Relaxed surfaces of CaMnB2O6 (R-3c)

Miller indices refer to the conventional cell with roughly a = 4.7 Å, c = 31.6 Å. A slab's termination, or an adsorbate's site, needn't be the most stable one. Unless it was free, the lattice is the bulk crystal's, which may come from another functional.

A (01-18) slab with H2O added as an adsorbate (24 B, 12 Ca, 2 H, 12 Mn and 73 O atoms), relaxed in r2SCAN with the first 40 atoms held:
123
Lattice="9.4023 0 0 0 15.1143 0 0 0 22.7432" pbc="T T F"
O 2.027 2.894 6.543
O 6.734 2.896 6.542
O 2.668 10.453 6.543
O 7.367 10.456 6.541
O 1.354 6.559 6.694
O 6.056 6.557 6.694
O 3.343 14.114 6.695
O 8.045 14.115 6.695
B 2.423 1.773 7.119
B 7.127 1.774 7.12
B 2.274 9.331 7.12
B 6.974 9.332 7.117
O 3.823 1.521 7.174
O 8.526 1.52 7.177
Ca 4.695 3.756 7.196
Ca 9.392 3.757 7.196
O 3.621 5.928 7.205
O 8.322 5.928 7.209
O 0.874 9.078 7.175
O 5.575 9.077 7.173
Ca 0.004 11.314 7.197
Ca 4.708 11.314 7.195
O 1.077 13.484 7.21
O 5.778 13.486 7.207
B 2.264 5.866 7.449
Mn 4.672 7.494 7.439
Mn 9.373 7.496 7.44
Mn 0.026 15.051 7.442
Mn 4.727 15.053 7.439
B 6.965 5.865 7.451
B 2.434 13.422 7.453
B 7.135 13.423 7.451
O 1.608 0.89 7.849
O 6.308 0.894 7.85
O 3.091 8.449 7.849
O 7.792 8.451 7.846
O 1.75 4.993 8.384
O 6.45 4.992 8.386
O 2.95 12.551 8.388
O 7.649 12.551 8.386
O 0.502 7.312 9.173
O 5.205 7.308 9.169
O 4.207 14.864 9.174
O 8.891 14.869 9.174
O 3.848 3.64 9.445
O 8.549 3.681 9.428
O 5.55 11.207 9.436
O 0.855 11.225 9.45
B 4.691 6.304 9.99
B 9.395 6.305 9.995
B 0.005 13.865 9.996
B 4.71 13.856 10.002
Ca 6.97 0.842 10.13
Ca 2.294 0.856 10.103
O 1.344 3.026 10.104
O 6.053 3.019 10.12
Mn 2.346 4.628 10.117
Mn 7.041 4.635 10.12
O 3.339 6.234 10.116
O 8.041 6.239 10.128
Ca 2.422 8.411 10.117
Ca 7.119 8.406 10.118
O 3.343 10.591 10.123
O 8.06 10.569 10.106
Mn 2.356 12.204 10.135
Mn 7.06 12.175 10.115
O 1.358 13.807 10.123
O 6.063 13.781 10.135
B 9.393 2.973 10.229
B 0.01 10.516 10.248
B 4.696 10.513 10.242
B 4.701 2.948 10.255
O 0.843 5.604 10.799
O 5.538 5.604 10.797
O 3.859 13.166 10.811
O 8.559 13.156 10.796
O 4.195 1.936 11.077
O 8.861 1.986 11.053
O 0.53 9.521 11.078
O 5.206 9.495 11.051
O 6.482 11.786 11.846
O 2.95 4.263 11.851
O 7.616 4.283 11.863
O 1.761 11.883 11.893
O 1.595 0.874 12.336
O 6.256 0.74 12.424
O 3.106 8.336 12.379
O 7.814 8.355 12.388
Mn 4.688 1.73 12.816
Mn 0.014 1.807 12.773
B 2.424 3.404 12.788
B 7.107 3.392 12.785
Mn 4.678 9.301 12.781
Mn 9.397 9.314 12.805
B 6.983 10.914 12.788
B 2.279 10.962 12.779
O 8.536 0.228 12.993
O 5.749 3.299 13.016
O 1.068 3.363 13.038
Ca 4.71 5.497 13.041
Ca 9.396 5.512 13.045
O 5.591 7.722 13.043
O 3.639 10.861 12.978
O 3.741 0.153 13.092
B 2.29 7.467 13.124
B 6.99 7.48 13.121
O 0.893 7.73 13.072
O 8.336 10.863 13.051
Ca 4.825 13.035 13.077
Ca 9.285 13.083 13.073
B 7.162 15.028 13.102
B 2.33 0.012 13.161
O 3.32 2.692 13.546
O 8.022 2.711 13.54
O 6.063 10.233 13.539
O 1.382 10.255 13.543
O 2.683 6.351 13.711
O 7.383 6.37 13.722
O 6.896 13.858 13.666
O 1.782 14.143 13.87
H 2.877 13.462 14.833
O 3.733 13.04 15.159
H 3.492 12.244 15.64

A (01-18) slab with H2O added as an adsorbate (24 B, 12 Ca, 2 H, 12 Mn and 73 O atoms), relaxed in r2SCAN with the first 40 atoms held:
123
Lattice="9.4023 0 0 0 15.1143 0 0 0 22.7432" pbc="T T F"
O 2.027 2.894 6.543
O 6.734 2.896 6.542
O 2.668 10.453 6.543
O 7.367 10.456 6.541
O 1.354 6.559 6.694
O 6.056 6.557 6.694
O 3.343 14.114 6.695
O 8.045 14.115 6.695
B 2.423 1.773 7.119
B 7.127 1.774 7.12
B 2.274 9.331 7.12
B 6.974 9.332 7.117
O 3.823 1.521 7.174
O 8.526 1.52 7.177
Ca 4.695 3.756 7.196
Ca 9.392 3.757 7.196
O 3.621 5.928 7.205
O 8.322 5.928 7.209
O 0.874 9.078 7.175
O 5.575 9.077 7.173
Ca 0.004 11.314 7.197
Ca 4.708 11.314 7.195
O 1.077 13.484 7.21
O 5.778 13.486 7.207
B 2.264 5.866 7.449
Mn 4.672 7.494 7.439
Mn 9.373 7.496 7.44
Mn 0.026 15.051 7.442
Mn 4.727 15.053 7.439
B 6.965 5.865 7.451
B 2.434 13.422 7.453
B 7.135 13.423 7.451
O 1.608 0.89 7.849
O 6.308 0.894 7.85
O 3.091 8.449 7.849
O 7.792 8.451 7.846
O 1.75 4.993 8.384
O 6.45 4.992 8.386
O 2.95 12.551 8.388
O 7.649 12.551 8.386
O 0.494 7.316 9.174
O 5.206 7.315 9.168
O 4.199 14.866 9.169
O 8.894 14.853 9.169
O 3.849 3.641 9.442
O 8.553 3.693 9.447
O 5.54 11.202 9.434
O 0.858 11.233 9.46
B 4.692 6.309 9.992
B 9.394 6.304 9.998
B 0.009 13.851 9.984
B 4.721 13.871 9.987
Ca 2.247 0.882 10.104
O 1.349 3.042 10.089
O 6.049 3.009 10.119
Mn 2.344 4.626 10.118
Mn 7.047 4.622 10.122
O 3.341 6.243 10.118
O 8.043 6.236 10.147
Ca 2.418 8.402 10.115
Ca 7.113 8.393 10.113
O 8.058 10.557 10.088
Mn 2.358 12.214 10.136
Mn 7.059 12.167 10.096
O 1.362 13.807 10.12
O 6.073 13.787 10.135
Ca 7.048 0.87 10.172
B 4.698 2.939 10.244
B 0.008 10.516 10.246
O 3.336 10.597 10.152
B 9.388 2.958 10.264
B 4.691 10.513 10.25
O 0.851 5.616 10.801
O 5.541 5.612 10.797
O 8.571 13.113 10.767
O 3.874 13.167 10.795
O 4.178 1.924 11.062
O 8.907 1.984 11.082
O 0.535 9.533 11.085
O 5.206 9.508 11.07
O 6.493 11.783 11.838
O 2.958 4.276 11.857
O 7.591 4.259 11.881
O 1.776 11.951 11.943
O 1.6 0.8 12.348
O 6.195 0.698 12.413
O 3.095 8.38 12.388
O 7.807 8.364 12.393
O 8.468 0.117 12.81
Mn 4.67 1.715 12.793
B 7.084 3.343 12.775
B 2.393 3.399 12.763
Mn 4.668 9.322 12.799
Mn 9.399 9.309 12.807
B 6.98 10.912 12.791
B 2.275 10.997 12.813
Mn 0.021 1.739 12.945
O 5.707 3.26 12.979
O 1.038 3.375 12.952
Ca 4.713 5.499 13.022
Ca 9.365 5.489 13.009
O 3.634 10.913 13.041
Ca 4.847 13.02 12.956
Ca 9.222 13.045 13.014
O 3.737 0.065 13.111
B 2.297 7.488 13.131
B 6.976 7.492 13.121
O 0.893 7.729 13.072
O 5.577 7.748 13.051
O 8.331 10.862 13.054
B 7.122 14.976 13.062
B 2.365 0.059 13.193
O 3.275 2.639 13.506
O 1.375 10.262 13.54
O 7.939 2.65 13.572
O 6.056 10.256 13.552
O 2.716 6.387 13.721
O 7.353 6.371 13.709
O 6.818 13.841 13.696
O 1.738 14.306 14.111
H 1.13 14.947 14.591
O 0.475 1.33 14.697
H 9.128 1.592 15.242

A (01-18) slab with NH3 added as an adsorbate (24 B, 12 Ca, 3 H, 12 Mn, 1 N and 72 O atoms), relaxed in r2SCAN with the first 40 atoms held:
124
Lattice="9.4023 0 0 0 15.1143 0 0 0 22.7432" pbc="T T F"
O 2.027 2.894 6.543
O 6.734 2.896 6.542
O 2.668 10.453 6.543
O 7.367 10.456 6.541
O 1.354 6.559 6.694
O 6.056 6.557 6.694
O 3.343 14.114 6.695
O 8.045 14.115 6.695
B 2.423 1.773 7.119
B 7.127 1.774 7.12
B 2.274 9.331 7.12
B 6.974 9.332 7.117
O 3.823 1.521 7.174
O 8.526 1.52 7.177
Ca 4.695 3.756 7.196
Ca 9.392 3.757 7.196
O 3.621 5.928 7.205
O 8.322 5.928 7.209
O 0.874 9.078 7.175
O 5.575 9.077 7.173
Ca 0.004 11.314 7.197
Ca 4.708 11.314 7.195
O 1.077 13.484 7.21
O 5.778 13.486 7.207
B 2.264 5.866 7.449
Mn 4.672 7.494 7.439
Mn 9.373 7.496 7.44
Mn 0.026 15.051 7.442
Mn 4.727 15.053 7.439
B 6.965 5.865 7.451
B 2.434 13.422 7.453
B 7.135 13.423 7.451
O 1.608 0.89 7.849
O 6.308 0.894 7.85
O 3.091 8.449 7.849
O 7.792 8.451 7.846
O 1.75 4.993 8.384
O 6.45 4.992 8.386
O 2.95 12.551 8.388
O 7.649 12.551 8.386
O 0.494 7.309 9.173
O 5.212 7.312 9.17
O 4.195 14.868 9.172
O 8.895 14.866 9.172
O 3.846 3.661 9.446
O 8.551 3.652 9.438
O 0.85 11.198 9.446
O 5.551 11.23 9.428
B 4.696 6.308 9.992
B 9.395 6.3 10
B 0.005 13.861 9.993
B 4.704 13.861 9.995
Ca 6.982 0.849 10.12
Ca 2.279 0.854 10.118
O 1.355 3.032 10.121
O 6.046 3.014 10.109
Mn 2.346 4.643 10.129
Mn 7.043 4.621 10.116
O 3.343 6.246 10.118
O 8.042 6.226 10.135
Ca 2.408 8.412 10.109
Ca 7.129 8.399 10.128
O 3.351 10.583 10.108
O 8.047 10.576 10.119
Mn 2.351 12.185 10.12
Mn 7.057 12.189 10.12
O 1.358 13.791 10.121
O 6.057 13.794 10.129
B 0.003 2.957 10.244
B 4.693 2.956 10.247
B 4.705 10.525 10.231
B 9.399 10.504 10.254
O 0.846 5.609 10.806
O 5.544 5.602 10.795
O 3.854 13.162 10.801
O 8.559 13.161 10.799
O 8.896 1.943 11.058
O 4.178 1.956 11.075
O 0.503 9.493 11.078
O 5.23 9.533 11.055
O 7.62 4.239 11.851
O 2.945 4.308 11.88
O 1.747 11.82 11.855
O 6.477 11.833 11.86
O 1.601 0.792 12.382
O 6.294 0.793 12.392
O 7.83 8.309 12.418
O 3.089 8.424 12.353
Mn 0.027 1.754 12.787
Mn 4.71 1.754 12.804
B 2.428 3.405 12.783
B 7.122 3.364 12.791
Mn 0.002 9.292 12.817
Mn 4.673 9.355 12.777
B 6.985 10.946 12.788
B 2.269 10.962 12.795
O 1.068 3.318 13
O 5.558 7.777 13.005
O 3.625 10.916 13.044
O 8.341 10.861 13.026
Ca 4.715 13.065 13.038
Ca 9.386 13.055 13.04
O 3.81 0.169 13.074
O 8.52 0.174 13.05
O 5.77 3.304 13.054
Ca 4.79 5.519 13.062
Ca 9.294 5.482 13.075
B 6.937 7.476 13.109
O 0.936 7.716 13.112
B 2.411 15.029 13.126
B 7.122 15.037 13.123
B 2.35 7.541 13.162
O 3.325 2.696 13.542
O 8.043 2.683 13.543
O 6.068 10.265 13.542
O 1.369 10.255 13.554
O 7.227 6.322 13.69
O 2.007 13.918 13.715
O 6.736 13.921 13.719
O 2.876 6.525 13.825
H 1.597 5.848 15.226
N 0.698 5.389 15.404
H 0.884 4.474 15.795
H 0.197 5.924 16.103

A (01-18) slab with NH3 added as an adsorbate (24 B, 12 Ca, 3 H, 12 Mn, 1 N and 72 O atoms), relaxed in r2SCAN with the first 40 atoms held:
124
Lattice="9.4023 0 0 0 15.1143 0 0 0 22.7432" pbc="T T F"
O 2.027 2.894 6.543
O 6.734 2.896 6.542
O 2.668 10.453 6.543
O 7.367 10.456 6.541
O 1.354 6.559 6.694
O 6.056 6.557 6.694
O 3.343 14.114 6.695
O 8.045 14.115 6.695
B 2.423 1.773 7.119
B 7.127 1.774 7.12
B 2.274 9.331 7.12
B 6.974 9.332 7.117
O 3.823 1.521 7.174
O 8.526 1.52 7.177
Ca 4.695 3.756 7.196
Ca 9.392 3.757 7.196
O 3.621 5.928 7.205
O 8.322 5.928 7.209
O 0.874 9.078 7.175
O 5.575 9.077 7.173
Ca 0.004 11.314 7.197
Ca 4.708 11.314 7.195
O 1.077 13.484 7.21
O 5.778 13.486 7.207
B 2.264 5.866 7.449
Mn 4.672 7.494 7.439
Mn 9.373 7.496 7.44
Mn 0.026 15.051 7.442
Mn 4.727 15.053 7.439
B 6.965 5.865 7.451
B 2.434 13.422 7.453
B 7.135 13.423 7.451
O 1.608 0.89 7.849
O 6.308 0.894 7.85
O 3.091 8.449 7.849
O 7.792 8.451 7.846
O 1.75 4.993 8.384
O 6.45 4.992 8.386
O 2.95 12.551 8.388
O 7.649 12.551 8.386
O 0.498 7.307 9.169
O 5.208 7.31 9.168
O 4.192 14.874 9.17
O 8.901 14.871 9.173
O 3.851 3.655 9.438
O 8.547 3.658 9.448
O 5.554 11.203 9.437
O 0.852 11.221 9.455
B 4.689 6.312 9.99
B 9.391 6.301 9.988
B 0.002 13.861 9.995
B 4.704 13.866 9.991
Ca 2.279 0.844 10.119
Ca 6.982 0.847 10.117
O 1.349 3.018 10.111
O 6.053 3.026 10.126
Mn 2.344 4.629 10.112
Mn 7.043 4.637 10.122
O 3.335 6.242 10.125
O 8.038 6.237 10.123
Ca 2.375 8.429 10.145
Ca 7.142 8.426 10.11
O 3.354 10.575 10.122
O 8.054 10.591 10.111
Mn 2.352 12.178 10.124
Mn 7.053 12.183 10.117
O 1.353 13.79 10.144
O 6.056 13.796 10.116
B 4.699 2.957 10.247
B 9.399 2.956 10.248
B 4.706 10.505 10.246
B 0.012 10.503 10.275
O 0.837 5.592 10.786
O 5.536 5.605 10.795
O 3.855 13.171 10.799
O 8.546 13.171 10.798
O 4.184 1.957 11.072
O 8.883 1.957 11.076
O 0.498 9.521 11.103
O 5.226 9.501 11.069
O 2.928 4.269 11.856
O 7.631 4.306 11.882
O 1.79 11.816 11.876
O 6.431 11.836 11.854
O 1.595 0.799 12.4
O 6.302 0.817 12.389
O 3.138 8.344 12.397
O 7.801 8.357 12.356
Mn 0.012 1.758 12.805
Mn 4.724 1.77 12.8
B 2.423 3.389 12.791
B 7.127 3.407 12.799
Mn 4.707 9.297 12.796
B 2.292 10.928 12.805
B 6.984 10.969 12.769
Mn 9.358 9.304 12.912
O 1.068 3.322 13.039
O 5.771 3.339 13.044
Ca 0.032 5.501 13.015
Ca 4.66 5.488 13.011
O 0.914 7.701 13.014
O 3.661 10.857 13.034
O 8.345 10.94 12.973
Ca 0.041 13.069 12.991
Ca 4.681 13.067 13.024
O 3.822 0.192 13.065
O 8.51 0.176 13.074
B 2.301 7.47 13.123
B 7.016 7.498 13.134
O 5.614 7.695 13.068
B 2.426 15.048 13.132
B 7.107 15.046 13.132
O 3.338 2.706 13.547
O 8.035 2.702 13.546
O 6.118 10.229 13.543
O 1.405 10.255 13.596
O 2.701 6.366 13.739
O 2.049 13.925 13.721
O 6.692 13.941 13.724
O 7.503 6.487 13.848
N 8.798 8.977 14.84
H 8.482 8.007 14.921
H 8.034 9.603 15.078
H 0.202 9.159 15.428

A (01-18) slab with NH3 added as an adsorbate (24 B, 12 Ca, 3 H, 12 Mn, 1 N and 72 O atoms), relaxed in r2SCAN with the first 40 atoms held:
124
Lattice="9.4023 0 0 0 15.1143 0 0 0 22.7432" pbc="T T F"
O 2.027 2.894 6.543
O 6.734 2.896 6.542
O 2.668 10.453 6.543
O 7.367 10.456 6.541
O 1.354 6.559 6.694
O 6.056 6.557 6.694
O 3.343 14.114 6.695
O 8.045 14.115 6.695
B 2.423 1.773 7.119
B 7.127 1.774 7.12
B 2.274 9.331 7.12
B 6.974 9.332 7.117
O 3.823 1.521 7.174
O 8.526 1.52 7.177
Ca 4.695 3.756 7.196
Ca 9.392 3.757 7.196
O 3.621 5.928 7.205
O 8.322 5.928 7.209
O 0.874 9.078 7.175
O 5.575 9.077 7.173
Ca 0.004 11.314 7.197
Ca 4.708 11.314 7.195
O 1.077 13.484 7.21
O 5.778 13.486 7.207
B 2.264 5.866 7.449
Mn 4.672 7.494 7.439
Mn 9.373 7.496 7.44
Mn 0.026 15.051 7.442
Mn 4.727 15.053 7.439
B 6.965 5.865 7.451
B 2.434 13.422 7.453
B 7.135 13.423 7.451
O 1.608 0.89 7.849
O 6.308 0.894 7.85
O 3.091 8.449 7.849
O 7.792 8.451 7.846
O 1.75 4.993 8.384
O 6.45 4.992 8.386
O 2.95 12.551 8.388
O 7.649 12.551 8.386
O 0.499 7.308 9.169
O 5.208 7.31 9.168
O 4.191 14.874 9.17
O 8.901 14.871 9.173
O 3.851 3.656 9.439
O 8.547 3.658 9.447
O 5.554 11.203 9.436
O 0.851 11.221 9.454
B 4.689 6.312 9.99
B 9.391 6.302 9.988
B 0.001 13.861 9.995
B 4.704 13.866 9.991
Ca 2.279 0.844 10.12
Ca 6.982 0.847 10.117
O 1.349 3.018 10.111
O 6.053 3.026 10.126
Mn 2.344 4.63 10.112
Mn 7.043 4.637 10.122
O 3.336 6.242 10.126
O 8.039 6.237 10.123
Ca 2.375 8.428 10.144
Ca 7.142 8.426 10.11
O 3.354 10.574 10.122
O 8.053 10.591 10.111
Mn 2.352 12.178 10.124
Mn 7.053 12.184 10.116
O 1.352 13.79 10.144
O 6.056 13.796 10.114
B 4.699 2.958 10.247
B 9.399 2.956 10.247
B 4.706 10.506 10.246
B 0.011 10.503 10.274
O 0.838 5.593 10.786
O 5.536 5.606 10.796
O 3.855 13.171 10.799
O 8.546 13.171 10.798
O 4.184 1.957 11.071
O 8.884 1.956 11.076
O 0.498 9.52 11.102
O 5.226 9.501 11.069
O 2.927 4.269 11.856
O 7.632 4.304 11.881
O 1.788 11.815 11.875
O 6.43 11.837 11.853
O 1.595 0.797 12.399
O 6.303 0.817 12.388
O 3.137 8.344 12.397
O 7.799 8.357 12.355
Mn 0.012 1.757 12.805
Mn 4.725 1.77 12.799
B 2.423 3.389 12.79
B 7.128 3.407 12.798
Mn 4.706 9.298 12.797
B 2.29 10.927 12.803
B 6.983 10.972 12.768
Mn 9.356 9.303 12.909
O 1.068 3.321 13.038
O 5.771 3.339 13.043
Ca 0.034 5.501 13.015
Ca 4.66 5.489 13.011
O 0.913 7.701 13.011
O 3.658 10.856 13.034
O 8.343 10.94 12.97
Ca 0.041 13.068 12.992
Ca 4.679 13.065 13.027
O 3.823 0.192 13.064
O 8.509 0.175 13.073
B 2.299 7.47 13.122
B 7.016 7.497 13.134
O 5.614 7.698 13.074
B 2.427 15.047 13.131
B 7.106 15.046 13.132
O 3.338 2.705 13.547
O 8.034 2.701 13.545
O 6.115 10.235 13.544
O 1.402 10.254 13.594
O 2.697 6.364 13.736
O 2.051 13.924 13.721
O 6.691 13.942 13.725
O 7.501 6.48 13.84
N 8.769 8.986 14.83
H 8.504 8.004 14.935
H 7.96 9.573 15.013
H 0.136 9.233 15.441

A (01-18) slab (24 B, 12 Ca, 12 Mn and 72 O atoms), relaxed in r2SCAN with the first 40 atoms held:
120
Lattice="9.4023 0 0 0 15.1143 0 0 0 22.7432" pbc="T T F"
O 2.027 2.894 6.543
O 6.734 2.896 6.542
O 2.668 10.453 6.543
O 7.367 10.456 6.541
O 1.354 6.559 6.694
O 6.056 6.557 6.694
O 3.343 14.114 6.695
O 8.045 14.115 6.695
B 2.423 1.773 7.119
B 7.127 1.774 7.12
B 2.274 9.331 7.12
B 6.974 9.332 7.117
O 3.823 1.521 7.174
O 8.526 1.52 7.177
Ca 4.695 3.756 7.196
Ca 9.392 3.757 7.196
O 3.621 5.928 7.205
O 8.322 5.928 7.209
O 0.874 9.078 7.175
O 5.575 9.077 7.173
Ca 0.004 11.314 7.197
Ca 4.708 11.314 7.195
O 1.077 13.484 7.21
O 5.778 13.486 7.207
B 2.264 5.866 7.449
Mn 4.672 7.494 7.439
Mn 9.373 7.496 7.44
Mn 0.026 15.051 7.442
Mn 4.727 15.053 7.439
B 6.965 5.865 7.451
B 2.434 13.422 7.453
B 7.135 13.423 7.451
O 1.608 0.89 7.849
O 6.308 0.894 7.85
O 3.091 8.449 7.849
O 7.792 8.451 7.846
O 1.75 4.993 8.384
O 6.45 4.992 8.386
O 2.95 12.551 8.388
O 7.649 12.551 8.386
O 0.505 7.31 9.171
O 5.208 7.31 9.169
O 4.191 14.869 9.17
O 8.892 14.868 9.172
O 3.851 3.652 9.437
O 8.552 3.653 9.438
O 0.846 11.213 9.44
O 5.547 11.213 9.439
B 4.698 6.305 9.993
B 9.399 6.304 9.993
B 0 13.863 9.996
B 4.7 13.864 9.995
Ca 2.281 0.853 10.121
Ca 6.981 0.852 10.121
O 1.353 3.024 10.115
O 6.054 3.024 10.116
Mn 2.349 4.63 10.118
Mn 7.05 4.63 10.12
O 3.345 6.237 10.122
O 8.046 6.236 10.123
Ca 2.417 8.409 10.12
Ca 7.119 8.409 10.121
O 3.345 10.583 10.117
O 8.045 10.582 10.115
Mn 2.349 12.189 10.121
Mn 7.049 12.189 10.12
O 1.352 13.795 10.126
O 6.053 13.795 10.125
B 0 2.955 10.245
B 4.701 2.955 10.245
B 4.698 10.514 10.245
B 9.398 10.515 10.245
O 0.848 5.606 10.799
O 5.548 5.607 10.8
O 3.85 13.167 10.803
O 8.551 13.165 10.802
O 4.192 1.95 11.07
O 8.893 1.951 11.07
O 0.504 9.508 11.067
O 5.208 9.508 11.067
O 2.95 4.269 11.853
O 7.651 4.27 11.855
O 1.75 11.826 11.856
O 6.45 11.826 11.855
O 1.608 0.812 12.393
O 6.309 0.812 12.394
O 3.092 8.369 12.39
O 7.793 8.365 12.391
Mn 0.026 1.768 12.801
Mn 4.728 1.768 12.801
B 2.435 3.397 12.788
B 7.136 3.398 12.79
Mn 4.674 9.324 12.799
Mn 9.374 9.322 12.799
B 2.265 10.952 12.789
B 6.966 10.954 12.788
O 1.078 3.334 13.03
O 5.78 3.334 13.033
Ca 0.004 5.505 13.044
Ca 4.709 5.507 13.045
O 3.622 10.889 13.033
O 8.323 10.889 13.03
Ca 4.695 13.065 13.044
Ca 9.396 13.063 13.044
O 3.826 0.186 13.069
O 8.525 0.185 13.068
B 2.275 7.487 13.121
B 6.976 7.485 13.122
O 0.875 7.739 13.064
O 5.577 7.742 13.068
B 2.426 15.044 13.122
B 7.126 15.044 13.123
O 3.344 2.706 13.545
O 8.046 2.706 13.547
O 1.356 10.258 13.544
O 6.057 10.261 13.545
O 2.671 6.366 13.699
O 7.368 6.363 13.698
O 2.034 13.92 13.696
O 6.732 13.921 13.698
